Relaxed point defects in Ca2Ge7O16 (P-4b2)

Each is one defect in a periodic cell, named by the atoms that it adds and removes. Nearby atoms may have rearranged, and its site needn't be the most stable one. Unless it was free, the lattice is the bulk crystal's, which may come from another functional.

Ga in place of one Ge atom (Ca8GaGe27O64, charge -1), loosely relaxed in r2SCAN:
100
Lattice="0 0 9.3027 11.3725 0 0 0 11.3725 0" pbc="T T T"
Ge 7.205 1.525 0.008
Ca 9.518 3.808 0.028
Ge 1.508 4.162 0.001
Ge 9.865 7.204 0.004
Ca 1.857 7.556 0.018
Ge 4.167 9.845 0.006
O 8.163 0.295 1.042
O 2.495 5.402 1.012
O 8.877 5.967 1.017
O 3.208 11.073 1.041
O 1.98 2.655 1.059
O 7.607 3.033 1.077
O 3.76 8.337 1.074
O 9.394 8.712 1.059
O 5.692 1.339 1.17
O 0.046 4.264 1.165
O 11.332 7.102 1.16
O 5.68 10.028 1.17
O 10.582 1.585 1.525
O 0.788 9.786 1.523
O 4.866 4.125 1.586
O 6.499 7.25 1.578
Ge 0.726 2.204 2.234
Ge 10.647 9.163 2.235
Ge 6.402 3.572 2.279
Ga 0.007 5.686 2.321
Ge 4.963 7.8 2.276
Ge 5.686 11.37 2.324
Ge 9.256 0.717 2.372
Ge 3.468 4.961 2.417
Ge 7.889 6.412 2.409
Ge 2.115 10.65 2.371
O 1.564 0.813 3.067
O 7.274 4.897 3.124
O 4.094 6.477 3.125
O 9.805 10.552 3.068
O 7.027 0.004 3.478
O 1.43 5.632 3.476
O 9.967 5.726 3.487
O 4.344 11.363 3.477
O 8.719 1.921 3.573
O 5.983 2.477 3.608
O 0.282 3.184 3.634
O 3.027 3.698 3.587
O 8.348 7.662 3.585
O 11.095 8.178 3.629
O 5.389 8.892 3.606
O 2.653 9.446 3.572
Ge 7.211 1.518 4.641
Ca 9.498 3.829 4.621
Ge 1.52 4.169 4.645
Ge 9.858 7.19 4.642
Ca 1.882 7.532 4.618
Ca 7.566 9.499 4.649
Ge 4.161 9.851 4.641
Ca 3.808 1.866 4.652
O 8.162 0.29 5.692
O 1.949 2.661 5.725
O 7.639 3.015 5.725
O 2.496 5.382 5.706
O 8.882 5.982 5.711
O 3.734 8.353 5.723
O 9.425 8.701 5.72
O 3.209 11.077 5.693
O 5.701 1.34 5.82
O 0.009 4.34 5.82
O 11.37 7.024 5.818
O 5.672 10.026 5.82
O 10.588 1.571 6.186
O 4.912 4.1 6.206
O 6.463 7.27 6.203
O 0.78 9.799 6.185
Ge 0.745 2.129 6.91
Ge 6.44 3.545 6.927
Ge 4.934 7.825 6.924
Ge 10.625 9.237 6.909
Ge 9.229 0.75 7.026
Ge 3.551 4.937 7.04
Ge -0.001 5.683 6.973
Ge 7.822 6.431 7.04
Ge 2.14 10.617 7.024
Ge 5.687 11.369 6.975
O 1.584 0.771 7.747
O 9.783 10.593 7.746
O 7.262 4.904 7.766
O 4.108 6.468 7.763
O 7.029 0.014 8.13
O 1.344 5.672 8.125
O 10.033 5.69 8.131
O 4.344 11.355 8.13
O 8.702 1.951 8.228
O 0.297 3.187 8.241
O 3.019 3.732 8.226
O 8.355 7.634 8.227
O 11.074 8.177 8.237
O 2.67 9.417 8.225
O 5.979 2.477 8.259
O 5.393 8.892 8.258
Ca 3.816 1.876 9.3
Ca 7.557 9.493 9.299

Ga in place of one Ge atom (Ca8GaGe27O64, charge +1), loosely relaxed in r2SCAN:
100
Lattice="0 0 9.3027 11.3725 0 0 0 11.3725 0" pbc="T T T"
Ge 7.207 1.5 0.002
Ge 9.837 7.132 0.01
Ca 7.553 9.468 0.035
Ca 9.643 3.674 0.232
O 2.014 2.756 0.941
O 2.486 5.396 0.973
O 0.027 6.791 1.031
O 3.179 11.085 1.013
O 8.119 0.248 1.066
O 7.631 2.999 1.077
O 8.934 5.951 1.15
O 3.724 8.363 1.064
O 9.459 8.649 1.09
O 5.698 1.324 1.161
O 5.657 10.007 1.188
O 10.51 1.595 1.437
O 4.903 4.05 1.497
O 6.493 7.311 1.528
O 0.81 9.734 1.572
O 11.289 4.249 1.977
Ga 0.813 1.969 2.065
Ge 9.234 0.751 2.346
Ge 6.427 3.534 2.268
Ge 3.576 4.943 2.303
Ge 4.947 7.851 2.25
Ge 10.625 9.262 2.268
Ge 5.707 11.363 2.32
Ge 7.786 6.435 2.41
Ge 2.183 10.599 2.395
Ge 11.282 6.035 2.592
O 4.168 6.436 3.036
O 1.637 0.745 3.12
O 7.231 4.898 3.117
O 9.814 10.6 3.113
O 0.214 3.429 3.228
O 4.335 11.328 3.442
O 2.978 3.787 3.518
O 1.373 5.839 3.549
O 11.027 7.976 3.472
O 7.024 11.363 3.497
O 8.703 1.928 3.573
O 5.972 2.461 3.594
O 8.284 7.62 3.646
O 5.4 8.866 3.627
O 2.689 9.372 3.571
O 9.939 5.709 3.665
Ge 7.194 1.501 4.644
Ca 3.756 1.846 4.564
Ge 1.569 4.311 4.616
Ge 4.174 9.847 4.643
Ca 9.447 3.785 4.692
Ca 7.531 9.497 4.685
Ge 9.738 7.191 4.768
Ca 1.82 7.676 4.818
O 1.822 2.679 5.528
O 3.185 11.085 5.648
O 8.158 0.287 5.704
O 7.642 2.978 5.746
O 2.551 5.458 5.664
O 3.738 8.376 5.744
O 9.444 8.757 5.723
O 5.666 1.332 5.788
O 0.033 4.351 5.767
O 8.846 5.951 5.825
O 11.29 7.01 5.865
O 5.657 10.016 5.851
O 5.005 4.13 6.069
O 10.534 1.671 6.199
O 6.48 7.324 6.207
O 0.79 9.757 6.211
Ge 0.72 2.201 6.858
Ge 6.444 3.521 6.926
Ge 3.702 5 6.907
Ge 4.959 7.895 6.926
Ge 5.694 0.019 6.973
Ge 9.211 0.765 7.039
Ge 11.322 5.644 7.001
Ge 10.628 9.248 6.966
Ge 2.147 10.661 7.007
Ge 7.727 6.406 7.103
O 1.582 0.85 7.67
O 4.162 6.491 7.738
O 7.15 4.902 7.824
O 9.823 10.629 7.771
O 3.169 3.731 8.04
O 1.38 5.676 8.059
O 4.33 11.359 8.102
O 7.041 11.369 8.126
O 5.974 2.433 8.233
O 10.048 5.573 8.224
O 2.653 9.452 8.21
O 8.712 1.957 8.261
O 0.354 3.285 8.253
O 8.34 7.578 8.282
O 11.045 8.129 8.269
O 5.402 8.907 8.292
Ge 1.771 4.165 9.114
Ca 3.858 1.871 9.272
Ca 1.883 7.566 9.269
Ge 4.154 9.867 9.297

Ga in place of one Ge atom (Ca8GaGe27O64, atomic moments summing to 0.8 μB), loosely relaxed in r2SCAN:
100
Lattice="0 0 9.3027 11.3725 0 0 0 11.3725 0" pbc="T T T"
Ge 1.589 4.165 0.001
Ge 9.838 7.19 0.013
Ca 1.878 7.578 0.006
Ca 9.555 3.723 0.088
O 8.117 0.279 1.044
O 2.041 2.72 1.036
O 2.507 5.431 1.031
O 3.196 11.062 1.023
O 7.613 3.011 1.063
O 8.916 5.96 1.084
O 3.754 8.343 1.059
O 9.423 8.694 1.088
O 5.673 1.338 1.155
O 11.362 7.032 1.169
O 5.68 10.018 1.162
O 0.057 4.34 1.286
O 10.509 1.641 1.49
O 4.912 4.107 1.535
O 6.48 7.264 1.538
O 0.792 9.768 1.567
Ga 0.779 2.057 2.169
Ge 9.224 0.767 2.343
Ge 6.426 3.541 2.273
Ge 4.95 7.822 2.264
Ge 10.623 9.247 2.28
Ge 5.695 11.366 2.304
Ge 3.562 4.947 2.365
Ge 11.363 5.748 2.368
Ge 7.816 6.421 2.391
Ge 2.16 10.621 2.394
O 1.642 0.753 3.142
O 7.277 4.887 3.115
O 4.123 6.465 3.101
O 9.773 10.607 3.088
O 7.016 0.004 3.478
O 1.347 5.722 3.5
O 10.035 5.683 3.526
O 4.348 11.323 3.451
O 8.682 1.947 3.572
O 5.956 2.47 3.595
O 0.306 3.251 3.581
O 3.02 3.782 3.595
O 8.347 7.61 3.601
O 11.059 8.155 3.613
O 5.422 8.871 3.605
O 2.7 9.38 3.556
Ge 7.183 1.513 4.638
Ca 3.748 1.823 4.569
Ca 7.568 9.499 4.641
Ge 4.183 9.829 4.632
Ca 9.463 3.803 4.691
Ge 1.551 4.242 4.674
Ge 9.84 7.2 4.683
Ca 1.853 7.609 4.703
O 8.156 0.29 5.685
O 1.881 2.66 5.656
O 7.612 3.001 5.725
O 2.494 5.445 5.714
O 8.893 5.966 5.727
O 3.754 8.347 5.721
O 9.423 8.708 5.739
O 3.202 11.06 5.663
O 5.66 1.335 5.793
O 0.019 4.351 5.835
O 5.68 10.014 5.817
O 11.345 7.023 5.856
O 10.566 1.617 6.201
O 4.924 4.129 6.159
O 6.484 7.284 6.195
O 0.784 9.777 6.208
Ge 0.725 2.161 6.927
Ge 6.422 3.548 6.92
Ge 4.961 7.845 6.921
Ge 10.628 9.232 6.939
Ge 5.677 0 6.954
Ge 9.213 0.747 7.023
Ge 3.595 4.975 7.014
Ge 11.353 5.678 7.015
Ge 7.81 6.42 7.048
Ge 2.152 10.632 7.017
O 1.596 0.801 7.721
O 7.241 4.902 7.767
O 4.129 6.49 7.763
O 9.788 10.6 7.753
O 7.018 0.013 8.109
O 4.326 11.347 8.099
O 8.688 1.946 8.224
O 5.96 2.472 8.242
O 3.044 3.753 8.168
O 1.336 5.679 8.156
O 10.023 5.656 8.182
O 2.67 9.422 8.212
O 0.307 3.221 8.282
O 8.344 7.612 8.25
O 11.064 8.158 8.273
O 5.41 8.901 8.26
Ge 7.183 1.516 9.292
Ca 3.809 1.865 9.258
Ca 7.569 9.505 9.293
Ge 4.168 9.849 9.296

Zn in place of one Ge atom (Ca8Ge27O64Zn, charge -2), loosely relaxed in r2SCAN:
100
Lattice="0 0 9.3027 11.3725 0 0 0 11.3725 0" pbc="T T T"
Ge 7.187 1.56 0.031
Ge 4.187 9.806 0.031
Ca 9.556 3.793 0.081
Ca 1.817 7.573 0.083
O 8.146 0.318 1.043
O 2.049 2.661 1.038
O 2.531 5.424 0.99
O 8.839 5.943 0.988
O 9.323 8.706 1.037
O 3.229 11.049 1.045
O 7.565 3.074 1.085
O 3.809 8.293 1.087
O 5.669 1.333 1.161
O 0.113 4.148 1.185
O 11.258 7.217 1.186
O 5.705 10.033 1.161
O 10.55 1.642 1.449
O 0.824 9.723 1.449
O 4.842 4.213 1.685
O 6.532 7.152 1.689
Ge 0.689 2.329 2.147
Ge 10.684 9.036 2.146
Ge 9.314 0.69 2.332
Ge 6.379 3.625 2.313
Zn 11.371 5.68 2.324
Ge 4.995 7.741 2.315
Ge 2.059 10.676 2.332
Ge 5.686 11.37 2.323
Ge 3.357 4.996 2.499
Ge 8.021 6.371 2.501
O 1.475 0.843 2.96
O 9.902 10.524 2.96
O 7.334 4.859 3.198
O 4.039 6.508 3.199
O 4.351 0.013 3.485
O 1.531 5.57 3.465
O 9.836 5.798 3.461
O 7.023 11.354 3.484
O 8.761 1.877 3.559
O 6.006 2.456 3.601
O 3.023 3.638 3.61
O 8.348 7.733 3.61
O 5.366 8.91 3.603
O 2.611 9.491 3.561
O 0.261 3.148 3.66
O 11.112 8.217 3.659
Ge 7.248 1.499 4.614
Ca 9.482 3.866 4.565
Ca 1.89 7.502 4.566
Ge 4.125 9.868 4.616
Ca 3.832 1.874 4.679
Ge 1.506 4.132 4.654
Ge 9.865 7.237 4.653
Ca 7.54 9.494 4.679
O 8.175 0.276 5.694
O 1.941 2.627 5.738
O 7.672 2.992 5.713
O 2.483 5.355 5.73
O 8.888 6.013 5.727
O 3.7 8.376 5.715
O 9.433 8.743 5.737
O 3.198 11.092 5.695
O 5.73 1.346 5.828
O 11.358 4.351 5.805
O 0.013 7.015 5.804
O 5.643 10.021 5.829
O 10.602 1.513 6.232
O 4.915 4.055 6.154
O 6.456 7.31 6.152
O 0.773 9.853 6.233
Ge 0.756 2.092 6.934
Ge 6.444 3.512 6.893
Ge 4.928 7.855 6.893
Ge 10.618 9.276 6.934
Ge 3.592 4.929 7.016
Ge 0 5.684 6.975
Ge 7.781 6.437 7.014
Ge 5.686 11.37 6.974
Ge 9.199 0.756 7.056
Ge 2.174 10.612 7.057
O 7.205 4.911 7.718
O 4.167 6.456 7.719
O 1.632 0.769 7.796
O 9.741 10.6 7.795
O 7.036 0.043 8.119
O 1.33 5.697 8.148
O 10.04 5.67 8.145
O 4.339 11.324 8.121
O 8.68 1.985 8.234
O 0.33 3.197 8.223
O 3.059 3.745 8.215
O 8.314 7.622 8.212
O 11.042 8.169 8.222
O 2.693 9.383 8.236
O 5.964 2.486 8.254
O 5.41 8.88 8.254
Ca 3.808 1.849 9.268
Ge 1.552 4.177 9.298
Ge 9.82 7.189 9.297
Ca 7.565 9.518 9.267

Zn in place of one Ge atom (Ca8Ge27O64Zn), loosely relaxed in r2SCAN:
100
Lattice="0 0 9.3027 11.3725 0 0 0 11.3725 0" pbc="T T T"
Ge 7.196 1.499 0.068
Ca 3.821 1.953 0.122
Ca 7.55 9.421 0.121
Ge 4.175 9.874 0.068
O 11.37 4.952 0.797
O 0.004 6.423 0.788
O 2.598 5.417 0.914
O 8.774 5.957 0.914
O 1.82 2.809 1.043
O 9.552 8.565 1.039
O 8.174 0.265 1.09
O 7.617 3.004 1.143
O 3.753 8.37 1.143
O 3.198 11.107 1.09
O 5.699 1.328 1.234
O 5.673 10.044 1.235
O 10.546 1.697 1.506
O 0.826 9.675 1.505
O 4.818 4.057 1.615
O 6.553 7.315 1.615
Ge 0.73 2.134 2.263
Ge 6.375 3.571 2.313
Ge 4.996 7.803 2.312
Ge 10.641 9.239 2.259
Ge 5.685 0 2.404
Ge 9.255 0.782 2.376
Ge 3.411 4.959 2.439
Ge 7.96 6.412 2.439
Ge 2.116 10.589 2.375
Zn 0 5.72 2.675
O 1.483 0.74 3.06
O 7.217 4.928 3.124
O 4.149 6.448 3.123
O 9.888 10.63 3.061
O 1.663 5.584 3.418
O 9.703 5.786 3.418
O 4.331 0.016 3.544
O 0.266 3.307 3.491
O 3.04 3.581 3.547
O 8.33 7.793 3.547
O 11.103 8.056 3.48
O 7.04 11.356 3.544
O 8.753 1.914 3.636
O 2.617 9.458 3.636
O 6.023 2.465 3.664
O 5.348 8.907 3.665
Ca 9.428 3.885 4.608
Ge 1.577 4.116 4.617
Ge 9.79 7.255 4.62
Ca 1.952 7.482 4.61
Ge 7.246 1.495 4.696
Ge 4.124 9.878 4.696
Ca 3.885 1.902 4.769
Ca 7.485 9.472 4.769
O 2.576 5.327 5.65
O 1.888 2.599 5.693
O 0.018 4.364 5.704
O 8.794 6.044 5.652
O 11.354 7.006 5.698
O 9.485 8.775 5.69
O 8.177 0.256 5.75
O 7.686 2.988 5.78
O 3.684 8.386 5.781
O 3.194 11.117 5.75
O 5.753 1.344 5.909
O 5.617 10.027 5.911
O 4.95 4.057 6.198
O 6.419 7.315 6.194
O 10.583 1.554 6.259
O 0.788 9.821 6.259
Ge 11.371 5.687 6.877
Ge 0.737 2.124 6.958
Ge 6.455 3.492 6.957
Ge 3.614 4.946 7.007
Ge 7.753 6.426 7.006
Ge 4.916 7.882 6.956
Ge 10.634 9.251 6.957
Ge 5.686 0 7.063
Ge 9.226 0.724 7.091
Ge 2.144 10.651 7.091
O 1.578 0.8 7.834
O 7.244 4.899 7.764
O 4.122 6.477 7.762
O 9.793 10.573 7.833
O 9.964 5.648 7.954
O 1.407 5.721 7.952
O 4.337 0.028 8.209
O 0.289 3.286 8.223
O 3.043 3.713 8.16
O 8.327 7.661 8.157
O 11.082 8.084 8.217
O 7.035 11.345 8.208
O 8.69 1.928 8.284
O 5.983 2.474 8.324
O 5.389 8.897 8.325
O 2.682 9.446 8.283
Ge 1.581 4.272 9.174
Ge 9.788 7.1 9.169
Ca 9.426 3.849 9.277
Ca 1.954 7.52 9.267

Zn in place of one Ge atom (Ca8Ge27O64Zn, charge +2, atomic moments summing to 1.7 μB), loosely relaxed in r2SCAN:
100
Lattice="0 0 9.3027 11.3725 0 0 0 11.3725 0" pbc="T T T"
Ge 9.811 7.095 0.024
Ca 1.813 7.669 0.034
Ca 7.546 9.458 0.034
Ca 9.617 3.642 0.228
O 1.879 2.845 0.837
O 2.472 5.436 0.997
O 0.012 6.691 1.02
O 3.175 11.09 1.019
O 8.071 0.226 1.066
O 7.609 2.989 1.07
O 3.723 8.366 1.053
O 9.465 8.623 1.089
O 5.676 1.323 1.164
O 8.911 5.914 1.16
O 5.651 9.997 1.196
O 10.396 1.631 1.375
O 4.853 4.001 1.503
O 6.484 7.315 1.504
O 0.842 9.67 1.565
Zn 0.777 1.733 1.954
O 11.238 4.195 2.174
Ge 4.952 7.875 2.238
Ge 10.62 9.295 2.24
Ge 9.186 0.766 2.335
Ge 6.404 3.507 2.263
Ge 3.588 4.973 2.31
Ge 5.721 11.357 2.319
Ge 7.745 6.414 2.398
Ge 2.203 10.574 2.413
Ge 11.285 6.188 2.675
O 4.186 6.45 3.042
O 7.172 4.893 3.111
O 9.826 10.624 3.089
O 1.669 0.682 3.183
O 0.238 3.434 3.205
O 11.007 7.979 3.447
O 2.914 3.779 3.464
O 4.365 11.308 3.455
O 7.053 11.365 3.483
O 8.705 1.948 3.582
O 5.964 2.443 3.598
O 1.381 5.853 3.572
O 8.264 7.598 3.635
O 5.421 8.857 3.63
O 2.723 9.326 3.561
O 9.944 5.698 3.687
Ca 3.747 1.822 4.538
Ge 7.2 1.492 4.644
Ge 4.187 9.832 4.639
Ge 1.621 4.349 4.678
Ca 7.524 9.495 4.675
Ca 9.446 3.774 4.771
Ge 9.672 7.184 4.787
Ca 1.831 7.71 4.861
O 1.851 2.705 5.549
O 3.195 11.071 5.649
O 8.181 0.276 5.69
O 2.634 5.492 5.654
O 9.422 8.76 5.721
O 5.672 1.321 5.787
O 7.658 2.949 5.76
O 0.073 4.391 5.798
O 11.262 7.046 5.836
O 3.751 8.374 5.753
O 8.847 5.93 5.858
O 5.66 10.001 5.859
O 5.057 4.108 6.011
O 10.525 1.724 6.229
O 6.512 7.345 6.194
O 0.792 9.729 6.215
Ge 0.743 2.184 6.851
Ge 6.454 3.484 6.927
Ge 3.825 5.039 6.863
Ge 4.999 7.936 6.917
Ge 5.685 0.009 6.974
Ge 9.205 0.758 7.042
Ge 11.297 5.718 7
Ge 10.619 9.232 6.963
Ge 2.148 10.648 6.997
Ge 7.699 6.385 7.117
O 1.584 0.838 7.671
O 4.272 6.496 7.731
O 7.141 4.874 7.83
O 9.848 10.632 7.769
O 3.245 3.809 8.026
O 1.393 5.787 8.013
O 4.327 0.001 8.109
O 7.043 11.362 8.112
O 5.951 2.422 8.238
O 10.057 5.537 8.235
O 2.655 9.458 8.21
O 8.689 1.953 8.252
O 0.449 3.292 8.273
O 8.328 7.545 8.297
O 11.018 8.09 8.261
O 5.415 8.94 8.293
Ge 1.842 4.323 9.015
Ge 7.188 1.485 9.3
Ca 3.851 1.883 9.267
Ge 4.153 9.878 9.298

Zn in place of one Ge atom (Ca8Ge27O64Zn, charge -1, atomic moments summing to 0.9 μB), loosely relaxed in r2SCAN:
100
Lattice="0 0 9.3027 11.3725 0 0 0 11.3725 0" pbc="T T T"
Ca 3.797 1.845 0.01
Ca 9.491 3.801 -0.001
Ge 1.523 4.17 0.01
Ca 1.909 7.583 0.008
Zn 4.155 9.826 0.005
O 8.187 0.278 1.008
O 8.922 5.969 1.048
O 5.689 1.237 1.145
O 1.923 2.654 1.071
O 7.625 2.984 1.082
O 2.497 5.376 1.053
O 9.414 8.696 1.072
O 3.21 11.135 1.086
O 0.008 4.365 1.166
O 11.37 7.053 1.173
O 3.703 8.229 1.151
O 5.759 9.843 1.337
O 4.926 4.083 1.548
O 0.766 9.795 1.533
O 10.57 1.594 1.553
O 6.493 7.218 1.557
Ge 0.731 2.129 2.279
Ge 6.455 3.561 2.287
Ge 0.009 5.706 2.32
Ge 4.98 7.857 2.274
Ge 10.621 9.228 2.266
Ge 5.721 11.289 2.325
Ge 9.206 0.737 2.376
Ge 3.592 4.968 2.384
Ge 7.86 6.432 2.389
Ge 2.13 10.612 2.37
O 1.564 0.771 3.109
O 7.341 4.884 3.117
O 9.784 10.586 3.099
O 4.201 6.434 3.153
O 7.083 0.025 3.468
O 1.35 5.693 3.477
O 10.045 5.714 3.484
O 4.396 11.355 3.491
O 8.716 1.956 3.576
O 5.989 2.487 3.603
O 0.298 3.218 3.603
O 3.027 3.748 3.561
O 8.374 7.64 3.589
O 11.09 8.181 3.612
O 2.676 9.42 3.562
O 5.413 8.834 3.693
Ge 7.212 1.523 4.649
Ca 3.82 1.874 4.628
Ca 9.508 3.82 4.649
Ge 1.535 4.182 4.635
Ca 1.896 7.575 4.648
Ge 4.169 9.854 4.646
Ge 9.875 7.222 4.667
Ca 7.563 9.504 4.672
O 3.15 11.1 5.595
O 8.177 0.3 5.694
O 1.954 2.682 5.713
O 7.644 3.029 5.721
O 2.493 5.399 5.69
O 8.911 5.985 5.698
O 3.736 8.365 5.738
O 9.446 8.717 5.741
O 5.716 1.396 5.827
O 0.028 4.356 5.818
O 0.014 7.036 5.824
O 5.669 10.085 5.801
O 10.574 1.648 6.185
O 4.901 4.095 6.199
O 6.463 7.251 6.183
O 0.773 9.878 6.18
Ge 0.746 2.172 6.914
Ge 6.425 3.519 6.92
Ge 4.932 7.814 6.924
Ge 10.662 9.276 6.925
Ge 5.599 0.034 6.971
Ge 9.248 0.766 7.012
Ge 3.544 4.933 7.034
Ge 0.023 5.694 6.981
Ge 7.818 6.417 7.019
Ge 2.2 10.685 7.035
O 7.281 4.884 7.743
O 1.535 0.811 7.751
O 4.113 6.452 7.762
O 9.772 10.611 7.755
O 4.151 0.078 7.951
O 6.922 0.003 8.149
O 1.37 5.682 8.131
O 10.055 5.692 8.136
O 8.672 1.938 8.215
O 3.013 3.727 8.229
O 8.344 7.607 8.229
O 5.455 8.898 8.204
O 2.566 9.396 8.161
O 5.966 2.502 8.289
O 0.285 3.234 8.254
O 11.07 8.181 8.254
Ge 7.179 1.492 9.299
Ge 9.859 7.206 9.292
Ca 7.535 9.484 9.283

Zn in place of one Ge atom (Ca8Ge27O64Zn, charge +1, atomic moments summing to 0.9 μB), loosely relaxed in r2SCAN:
100
Lattice="0 0 9.3027 11.3725 0 0 0 11.3725 0" pbc="T T T"
Ge 9.832 7.124 0.019
Ca 7.551 9.461 0.035
Ca 9.677 3.65 0.274
O 2.009 2.815 0.903
O 2.512 5.429 0.959
O 0.02 6.784 1.033
O 3.177 11.079 1.012
O 8.108 0.248 1.07
O 5.691 1.321 1.15
O 7.627 3.001 1.071
O 3.727 8.359 1.057
O 9.458 8.649 1.091
O 8.934 5.949 1.166
O 5.657 10.003 1.188
O 10.475 1.586 1.413
O 4.899 4.044 1.486
O 6.496 7.316 1.522
O 0.817 9.709 1.574
O 11.272 4.245 2.012
Zn 0.838 1.902 2.072
Ge 4.952 7.859 2.247
Ge 6.424 3.532 2.264
Ge 3.587 4.958 2.297
Ge 10.623 9.26 2.272
Ge 5.709 11.364 2.314
Ge 9.227 0.747 2.354
Ge 7.777 6.434 2.416
Ge 2.194 10.567 2.399
Ge 11.265 6.025 2.594
O 4.187 6.439 3.041
O 7.213 4.9 3.118
O 9.816 10.599 3.116
O 1.685 0.682 3.193
O 0.183 3.445 3.271
O 4.341 11.318 3.441
O 2.965 3.776 3.474
O 1.371 5.845 3.534
O 11.019 7.974 3.473
O 7.021 11.359 3.496
O 8.695 1.925 3.578
O 5.968 2.453 3.586
O 5.414 8.863 3.628
O 2.718 9.328 3.557
O 9.929 5.713 3.684
O 8.272 7.617 3.655
Ge 7.19 1.5 4.644
Ca 3.744 1.836 4.551
Ge 1.537 4.292 4.573
Ge 4.179 9.833 4.64
Ca 9.464 3.772 4.694
Ca 7.531 9.496 4.688
Ge 9.73 7.195 4.772
Ca 1.823 7.662 4.818
O 1.821 2.676 5.508
O 2.546 5.436 5.623
O 3.192 11.071 5.643
O 8.156 0.285 5.708
O 7.647 2.973 5.746
O 3.74 8.367 5.741
O 9.441 8.761 5.727
O 5.662 1.324 5.78
O 0.034 4.338 5.803
O 8.859 5.952 5.846
O 11.288 7.014 5.858
O 5.658 10.006 5.856
O 5.016 4.115 6.03
O 10.536 1.676 6.205
O 6.495 7.337 6.2
O 0.79 9.755 6.213
Ge 0.729 2.209 6.843
Ge 6.444 3.52 6.916
Ge 3.717 5.001 6.852
Ge 4.968 7.897 6.917
Ge 5.697 0.015 6.97
Ge 9.213 0.767 7.04
Ge 11.303 5.66 7
Ge 10.627 9.248 6.968
Ge 2.149 10.66 7.001
Ge 7.721 6.404 7.106
O 1.598 0.859 7.657
O 4.183 6.477 7.704
O 7.123 4.908 7.82
O 9.828 10.632 7.774
O 3.19 3.751 8.01
O 1.38 5.715 8.037
O 4.33 11.356 8.096
O 7.04 11.367 8.127
O 5.973 2.431 8.222
O 10.052 5.557 8.244
O 2.653 9.454 8.207
O 8.717 1.955 8.266
O 0.396 3.273 8.273
O 8.336 7.568 8.291
O 11.036 8.121 8.266
O 5.402 8.903 8.292
Ge 1.804 4.23 9.074
Ca 3.857 1.869 9.245
Ge 7.204 1.505 9.298
Ca 1.859 7.597 9.286
Ge 4.154 9.865 9.293

Cu in place of one Ca atom (Ca7CuGe28O64, charge -1), loosely relaxed in r2SCAN:
100
Lattice="0 0 9.3027 11.3725 0 0 0 11.3725 0" pbc="T T T"
Ge 7.197 1.509 0.002
Ca 3.79 1.851 0.018
Ge 1.541 4.213 0.017
Ca 7.531 9.468 0.004
Ge 4.102 9.783 0.019
Cu 1.598 7.973 0.054
O 8.167 0.285 1.038
O 8.917 5.994 1.024
O 1.922 2.659 1.074
O 7.638 3.005 1.079
O 2.485 5.362 1.097
O 0.062 7.109 1.132
O 3.669 8.307 1.076
O 9.412 8.702 1.073
O 3.195 11.064 1.062
O 5.691 1.319 1.178
O 0.016 4.392 1.168
O 5.64 9.995 1.181
O 6.471 7.289 1.54
O 10.586 1.59 1.578
O 4.918 4.079 1.567
O 0.699 9.938 1.566
Ge 0.749 2.145 2.296
Ge 6.448 3.543 2.286
Ge 0.081 5.762 2.29
Ge 7.836 6.446 2.349
Ge 4.909 7.815 2.255
Ge 10.603 9.248 2.276
Ge 5.661 11.344 2.327
Ge 9.218 0.743 2.385
Ge 3.561 4.929 2.399
Ge 2.116 10.641 2.397
O 1.614 0.812 3.141
O 7.313 4.905 3.086
O 4.163 6.434 3.137
O 9.723 10.576 3.123
O 10.09 5.725 3.449
O 7.012 0.007 3.478
O 1.373 5.696 3.497
O 4.334 11.365 3.5
O 8.692 1.95 3.582
O 5.98 2.488 3.626
O 0.292 3.216 3.625
O 3.019 3.729 3.599
O 8.372 7.631 3.557
O 11.098 8.188 3.601
O 5.367 8.88 3.609
O 2.648 9.437 3.589
Ca 9.508 3.842 4.64
Ge 9.878 7.202 4.635
Ca 7.545 9.477 4.645
Ge 7.195 1.512 4.661
Ca 3.809 1.886 4.686
Ge 1.518 4.183 4.662
Ca 1.883 7.572 4.663
Ge 4.157 9.848 4.661
O 8.17 0.293 5.688
O 1.939 2.681 5.745
O 7.627 3.015 5.731
O 2.5 5.406 5.695
O 8.895 5.982 5.665
O 3.735 8.348 5.748
O 9.422 8.708 5.693
O 3.197 11.067 5.715
O 5.694 1.328 5.846
O 0.024 4.394 5.828
O 0 7.064 5.83
O 5.668 10.027 5.823
O 10.59 1.621 6.208
O 4.856 4.024 6.201
O 6.508 7.346 6.165
O 0.764 9.83 6.178
Ge 6.406 3.54 6.921
Ge 4.951 7.802 6.924
Ge 10.615 9.247 6.896
Ge 9.235 0.763 7.018
Ge 0.751 2.152 6.953
Ge 0.095 5.732 7.004
Ge 7.826 6.444 6.993
Ge 5.646 11.35 6.997
Ge 3.527 4.936 7.059
Ge 2.129 10.608 7.058
O 7.266 4.913 7.715
O 4.307 6.363 7.736
O 9.775 10.605 7.735
O 1.58 0.782 7.77
O 1.454 5.71 8.131
O 10.095 5.713 8.13
O 4.29 11.319 8.138
O 6.995 11.37 8.145
O 8.696 1.944 8.231
O 3.026 3.714 8.249
O 8.358 7.619 8.215
O 11.059 8.213 8.245
O 5.975 2.484 8.276
O 0.301 3.234 8.272
O 5.368 8.881 8.263
O 2.595 9.379 8.267
Ca 9.513 3.829 9.296
Ge 9.886 7.219 9.282
